Relaxed crystal structures

Ba2RhGe (Amm2), relaxed in r2SCAN:
{"group": "Amm2", "cell": {"a": 4.458, "b": 4.984, "c": 11.411}, "sites": [["Ba", "2a", 0, 0, 0.138], ["Ba", "2b", 0.5, 0, 0.8497], ["Ge", "2a", 0, 0, 0.4458], ["Rh", "2b", 0.5, 0, 0.5346]]}

Ba2RhGe (P-6m2), relaxed in r2SCAN:
{"group": "P-6m2", "cell": {"a": 5.552, "c": 4.771}, "sites": [["Rh", "1a", 0, 0, 0], ["Ge", "1b", 0, 0, 0.5], ["Ba", "1c", "1/3", "2/3", 0], ["Ba", "1f", "2/3", "1/3", 0.5]]}

Ba3Rh2Ge2 (I4/mmm), relaxed in r2SCAN:
{"group": "I4/mmm", "cell": {"a": 4.193, "c": 27.414}, "sites": [["Ba", "2b", 0, 0, 0.5], ["Ba", "4e", 0, 0, 0.1441], ["Rh", "4d", 0, 0.5, 0.25], ["Ge", "4e", 0, 0, 0.2963]]}

Ba2RhGe (P4/nmm), relaxed in r2SCAN:
{"group": "P4/nmm", "origin": 1, "cell": {"a": 4.216, "c": 17.121}, "sites": [["Rh", "2a", 0, 0, 0], ["Ge", "2c", 0, 0.5, 0.0736], ["Ba", "2c", 0, 0.5, 0.8328], ["Ba", "2c", 0, 0.5, 0.3952]]}

BaRhGe (P4/nmm), relaxed in r2SCAN:
{"group": "P4/nmm", "origin": 1, "cell": {"a": 4.188, "c": 10.088}, "sites": [["Rh", "2a", 0, 0, 0], ["Ge", "2c", 0, 0.5, 0.1264], ["Ba", "2c", 0, 0.5, 0.7129]]}

Sr3Rh2Ge2 (I4/mmm), relaxed in r2SCAN:
{"group": "I4/mmm", "cell": {"a": 4.167, "c": 23.934}, "sites": [["Sr", "2b", 0, 0, 0.5], ["Sr", "4e", 0, 0, 0.1393], ["Rh", "4d", 0, 0.5, 0.25], ["Ge", "4e", 0, 0, 0.3046]]}

Sr2RhGe (P4/nmm), relaxed in r2SCAN:
{"group": "P4/nmm", "origin": 1, "cell": {"a": 4.181, "c": 14.923}, "sites": [["Rh", "2a", 0, 0, 0], ["Ge", "2c", 0, 0.5, 0.0876], ["Sr", "2c", 0, 0.5, 0.8241], ["Sr", "2c", 0, 0.5, 0.3939]]}
